Relaxed structures: Rb2CdSnTe4

Films of Rb2CdSnTe4 with (100) faces were cut to different thicknesses. Each has the bulk's composition, and bare surfaces. The in-plane lattice was held at the bulk's, and all atoms relaxed.

The (100) surface of Rb2CdSnTe4 (I-42m), 4.4 Å film, relaxed in HSE06:
8
Lattice="8.9862 0 0 0 7.4856 0 0 0 16.0334" pbc="T T F"
Te 2.922 1.78 6.591
Te 6.064 5.706 6.591
Rb 0 0 8.017
Sn 4.493 0 8.017
Rb 0 3.743 8.017
Cd 4.493 3.743 8.017
Te 6.064 1.78 9.443
Te 2.922 5.706 9.443

The (100) surface of Rb2CdSnTe4 (I-42m), 4.4 Å film, relaxed in PBEsol:
8
Lattice="8.7542 0 0 0 7.3383 0 0 0 16.0334" pbc="T T F"
Te 2.827 1.766 6.552
Te 5.927 5.572 6.552
Rb 0 0 8.017
Sn 4.377 0 8.017
Rb 0 3.669 8.017
Cd 4.377 3.669 8.017
Te 5.927 1.766 9.481
Te 2.827 5.572 9.481

The (100) surface of Rb2CdSnTe4 (I-42m), 4.4 Å film, relaxed in r2SCAN:
8
Lattice="8.9474 0 0 0 7.4686 0 0 0 16.0334" pbc="T T F"
Te 2.903 1.782 6.574
Te 6.044 5.686 6.574
Rb 0 0 8.017
Sn 4.474 0 8.017
Rb 0 3.734 8.017
Cd 4.474 3.734 8.017
Te 6.044 1.782 9.459
Te 2.903 5.686 9.459

The (100) surface of Rb2CdSnTe4 (I-42m), 8.8 Å film, relaxed in HSE06:
16
Lattice="8.9862 0 0 0 7.4856 0 0 0 20.4103" pbc="T T F"
Te 2.925 1.761 6.396
Te 6.061 5.724 6.396
Cd 4.493 3.743 7.749
Sn 4.493 0 7.817
Rb 0 3.743 8.13
Rb 0 0 8.203
Te 5.983 1.791 9.335
Te 3.003 5.695 9.335
Te 1.49 1.952 11.075
Te 7.496 5.533 11.075
Rb 4.493 3.743 12.207
Rb 4.493 0 12.28
Sn 0 3.743 12.593
Cd 0 0 12.661
Te 7.418 1.981 14.014
Te 1.568 5.504 14.014

The (100) surface of Rb2CdSnTe4 (I-42m), 8.8 Å film, relaxed in PBEsol:
16
Lattice="8.7542 0 0 0 7.3383 0 0 0 20.4103" pbc="T T F"
Te 2.86 1.755 6.479
Te 5.894 5.583 6.479
Cd 4.377 3.669 7.925
Sn 4.377 0 7.965
Rb 0 0 8.147
Rb 0 3.669 8.081
Te 5.9 1.775 9.487
Te 2.854 5.563 9.487
Te 1.523 1.894 10.923
Te 7.232 5.444 10.923
Rb 4.377 0 12.329
Rb 4.377 3.669 12.263
Sn 0 3.669 12.445
Cd 0 0 12.485
Te 7.237 1.914 13.931
Te 1.517 5.424 13.931

The (100) surface of Rb2CdSnTe4 (I-42m), 8.8 Å film, relaxed in r2SCAN:
16
Lattice="8.9474 0 0 0 7.4686 0 0 0 20.4103" pbc="T T F"
Te 2.917 1.765 6.411
Te 6.031 5.704 6.411
Cd 4.474 3.734 7.802
Sn 4.474 0 7.859
Rb 0 3.734 8.097
Rb 0 0 8.177
Te 5.98 1.793 9.382
Te 2.967 5.676 9.382
Te 1.507 1.941 11.028
Te 7.441 5.527 11.028
Rb 4.474 3.734 12.233
Rb 4.474 0 12.313
Cd 0 0 12.608
Sn 0 3.734 12.552
Te 7.39 1.969 13.999
Te 1.557 5.499 13.999

The (100) surface of Rb2CdSnTe4 (I-42m), 13.1 Å film, relaxed in HSE06:
24
Lattice="8.9862 0 0 0 7.4856 0 0 0 24.7872" pbc="T T F"
Te 2.955 1.764 6.382
Te 6.031 5.722 6.382
Sn 4.493 0 7.837
Cd 4.493 3.743 7.782
Rb 0 3.743 7.981
Rb 0 0 8.065
Te 5.996 1.788 9.347
Te 2.99 5.698 9.347
Te 1.511 1.966 10.905
Te 7.475 5.52 10.905
Cd 0 0 12.394
Rb 4.493 0 12.394
Sn 0 3.743 12.394
Rb 4.493 3.743 12.394
Te 7.475 1.966 13.882
Te 1.511 5.52 13.882
Te 2.99 1.788 15.44
Te 5.996 5.698 15.44
Rb 0 0 16.722
Rb 0 3.743 16.806
Sn 4.493 0 16.95
Cd 4.493 3.743 17.005
Te 6.031 1.764 18.406
Te 2.955 5.722 18.406

The (100) surface of Rb2CdSnTe4 (I-42m), 13.1 Å film, relaxed in PBEsol:
24
Lattice="8.7542 0 0 0 7.3383 0 0 0 24.7872" pbc="T T F"
Te 2.876 1.754 6.503
Te 5.879 5.584 6.503
Sn 4.377 0 8.008
Rb 0 3.669 8.038
Cd 4.377 3.669 7.967
Rb 0 0 8.117
Te 5.91 1.778 9.518
Te 2.845 5.561 9.518
Te 1.519 1.902 10.878
Te 7.235 5.436 10.878
Cd 0 0 12.394
Rb 4.377 0 12.394
Sn 0 3.669 12.394
Rb 4.377 3.669 12.394
Te 7.235 1.902 13.909
Te 1.519 5.436 13.909
Te 2.845 1.778 15.269
Te 5.91 5.561 15.269
Rb 0 0 16.67
Rb 0 3.669 16.749
Sn 4.377 0 16.779
Cd 4.377 3.669 16.821
Te 5.879 1.754 18.284
Te 2.876 5.584 18.284

The (100) surface of Rb2CdSnTe4 (I-42m), 13.1 Å film, relaxed in r2SCAN:
24
Lattice="8.9474 0 0 0 7.4686 0 0 0 24.7872" pbc="T T F"
Te 2.942 1.767 6.395
Te 6.005 5.702 6.395
Cd 4.474 3.734 7.824
Sn 4.474 0 7.871
Rb 0 3.734 7.974
Rb 0 0 8.069
Te 5.99 1.792 9.388
Te 2.957 5.677 9.388
Te 1.519 1.954 10.893
Te 7.428 5.515 10.893
Cd 0 0 12.394
Rb 4.474 0 12.394
Sn 0 3.734 12.394
Rb 4.474 3.734 12.394
Te 7.428 1.954 13.894
Te 1.519 5.515 13.894
Te 2.957 1.792 15.399
Te 5.99 5.677 15.399
Rb 0 0 16.719
Rb 0 3.734 16.813
Sn 4.474 0 16.916
Cd 4.474 3.734 16.963
Te 6.005 1.767 18.392
Te 2.942 5.702 18.392
